Relaxed structures from a DFT study of the Σ13 (001) twist grain boundary in fcc Cu

They can include metastable forms and reference structures, such as a clean host or a free molecule. Learned potentials proposed many of the starting structures, and made any amorphous part.

One form of the boundary (Cu195), relaxed in r2SCAN:
195
Lattice="9.1162 0 0.0067 0 9.1162 -0.001 3.1267 -3.1346 27.3208" pbc="T T T"
Cu 1.934 0.529 0.891
Cu 7.532 1.226 0.891
Cu 4.035 1.928 0.899
Cu 0.523 2.636 0.893
Cu 6.137 3.33 0.894
Cu 2.627 4.033 0.894
Cu 8.239 4.736 0.898
Cu 4.734 5.437 0.881
Cu 1.229 6.132 0.897
Cu 6.837 6.836 0.891
Cu 3.332 7.541 0.893
Cu 8.942 8.234 0.887
Cu 5.43 8.938 0.899
Cu 3.68 0.182 2.691
Cu 9.29 0.876 2.662
Cu 5.786 1.572 2.69
Cu 2.28 2.288 2.676
Cu 7.879 2.982 2.677
Cu 4.391 3.698 2.677
Cu 0.87 4.383 2.691
Cu 6.471 5.093 2.678
Cu 2.996 5.778 2.677
Cu 8.597 6.489 2.688
Cu 5.076 7.173 2.678
Cu 1.585 7.888 2.675
Cu 7.186 8.582 2.674
Cu 5.411 -0.227 4.466
Cu 1.909 0.57 4.454
Cu 7.554 1.184 4.457
Cu 4.056 1.981 4.466
Cu 9.598 2.613 4.462
Cu 6.142 3.348 4.457
Cu 2.646 4.027 4.456
Cu 8.187 4.758 4.466
Cu 1.278 6.112 4.465
Cu 6.822 6.846 4.456
Cu 3.323 7.522 4.456
Cu 8.983 8.258 4.456
Cu 4.734 5.436 4.563
Cu 7.211 -0.663 6.249
Cu 3.611 0.341 6.187
Cu 5.85 1.41 6.19
Cu 2.259 2.418 6.244
Cu 7.748 2.96 6.248
Cu 0.711 4.314 6.188
Cu 8.757 6.552 6.188
Cu 1.711 7.912 6.244
Cu 9.29 0.881 6.355
Cu 4.655 3.619 6.39
Cu 6.551 5.358 6.389
Cu 2.914 5.517 6.39
Cu 4.812 7.257 6.39
Cu 9.37 -0.935 8.164
Cu 7.47 0.801 8.164
Cu 1.99 0.966 8.165
Cu 9.207 2.701 8.166
Cu 4.732 5.441 8.206
Cu 3.19 3.362 8.305
Cu 6.814 3.903 8.308
Cu 2.649 6.981 8.306
Cu 6.267 7.527 8.31
Cu 4.194 -0.232 8.366
Cu 5.268 2.005 8.366
Cu 1.288 4.908 8.357
Cu 8.167 5.982 8.367
Cu 9.288 0.884 9.993
Cu 2.259 -0.525 10.095
Cu 5.833 0.209 10.089
Cu 3.626 1.563 10.085
Cu 7.202 2.293 10.097
Cu 1.581 2.972 10.096
Cu 5.037 3.707 10.097
Cu 8.61 4.339 10.085
Cu 2.993 5.135 10.095
Cu 6.465 5.751 10.097
Cu 9.965 6.547 10.087
Cu 4.422 7.179 10.097
Cu 7.878 7.915 10.097
Cu 9.63 -0.853 11.877
Cu 4.033 -0.166 11.862
Cu 7.55 0.544 11.88
Cu 1.91 1.226 11.874
Cu 5.424 1.939 11.864
Cu 8.947 2.624 11.876
Cu 3.317 3.336 11.875
Cu 6.837 4.033 11.876
Cu 10.338 4.749 11.861
Cu 4.731 5.443 11.894
Cu 8.233 6.138 11.862
Cu 2.624 6.856 11.875
Cu 6.139 7.549 11.878
Cu 2.97 5.095 13.647
Cu 7.884 -1.224 13.659
Cu 2.279 -0.518 13.664
Cu 5.777 0.19 13.654
Cu 9.293 0.884 13.672
Cu 3.672 1.585 13.659
Cu 7.184 2.293 13.659
Cu 1.573 2.989 13.659
Cu 5.079 3.686 13.659
Cu 8.591 4.394 13.659
Cu 6.486 5.789 13.664
Cu 9.984 6.496 13.654
Cu 4.379 7.203 13.66
Cu 6.124 -1.57 15.441
Cu 9.639 -0.878 15.444
Cu 7.532 0.535 15.424
Cu 5.426 1.946 15.443
Cu 8.945 2.643 15.444
Cu 3.316 3.355 15.442
Cu 10.353 4.753 15.444
Cu 4.713 5.435 15.438
Cu 2.633 6.832 15.442
Cu 4.03 -0.159 15.457
Cu 1.925 1.23 15.458
Cu 6.839 4.04 15.454
Cu 8.23 6.145 15.456
Cu 4.385 -1.937 17.221
Cu 7.841 -1.2 17.222
Cu 2.298 -0.568 17.232
Cu 5.798 0.228 17.221
Cu 9.27 0.843 17.223
Cu 3.652 1.639 17.233
Cu 7.226 2.272 17.221
Cu 10.682 3.006 17.223
Cu 5.061 3.686 17.221
Cu 8.637 4.416 17.233
Cu 6.43 5.77 17.229
Cu 10.004 6.504 17.223
Cu 2.975 5.095 17.325
Cu 5.996 -1.548 19.008
Cu 9.614 -1.002 19.013
Cu 4.096 -0.003 18.951
Cu 10.975 1.071 18.961
Cu 5.449 2.075 19.01
Cu 9.073 2.617 19.014
Cu 6.995 3.974 18.952
Cu 8.069 6.211 18.952
Cu 7.531 0.538 19.113
Cu 3.056 3.278 19.153
Cu 10.273 5.013 19.153
Cu 4.793 5.177 19.154
Cu 2.893 6.913 19.154
Cu 7.451 -1.278 20.928
Cu 9.349 0.462 20.928
Cu 5.712 0.62 20.929
Cu 7.608 2.36 20.928
Cu 2.973 5.098 20.964
Cu 10.552 -1.934 21.074
Cu 3.506 -0.573 21.13
Cu 2.436 1.665 21.124
Cu 4.515 3.018 21.07
Cu 10.004 3.561 21.074
Cu 6.413 4.568 21.128
Cu 8.652 5.638 21.132
Cu 5.052 6.642 21.069
Cu 7.529 0.542 22.755
Cu 3.28 -2.279 22.862
Cu 8.94 -1.544 22.862
Cu 5.441 -0.867 22.862
Cu 10.984 -0.134 22.853
Cu 4.076 1.221 22.852
Cu 9.617 1.952 22.862
Cu 6.121 2.631 22.862
Cu 2.665 3.366 22.856
Cu 8.207 3.998 22.852
Cu 4.709 4.794 22.861
Cu 10.354 5.409 22.864
Cu 6.852 6.205 22.852
Cu 5.077 -2.603 24.644
Cu 10.678 -1.909 24.644
Cu 7.187 -1.194 24.64
Cu 3.666 -0.51 24.63
Cu 9.267 0.201 24.641
Cu 5.792 0.885 24.641
Cu 11.393 1.596 24.627
Cu 7.871 2.281 24.641
Cu 4.383 2.997 24.641
Cu 9.983 3.69 24.642
Cu 6.477 4.407 24.628
Cu 8.583 5.797 24.627
Cu 2.973 5.102 24.656
Cu 6.833 -2.959 26.42
Cu 3.321 -2.256 26.431
Cu 8.931 -1.562 26.425
Cu 5.426 -0.857 26.427
Cu 11.034 -0.153 26.422
Cu 7.529 0.542 26.437
Cu 4.024 1.243 26.42
Cu 9.636 1.946 26.424
Cu 6.126 2.648 26.424
Cu 11.74 3.342 26.425
Cu 8.228 4.051 26.419
Cu 4.731 4.752 26.427
Cu 10.329 5.45 26.427

The cleaved cell (Cu8), relaxed in r2SCAN:
8
Lattice="2.1037 1.4025 0 -1.4025 2.1037 0 0 0 27.3026" pbc="T T F"
Cu 0.357 1.76 7.435
Cu 0.007 0.007 9.167
Cu 0.357 1.76 10.96
Cu 0.007 0.007 12.754
Cu 0.357 1.76 14.548
Cu 0.007 0.007 16.343
Cu 0.357 1.76 18.136
Cu 0.007 0.007 19.868
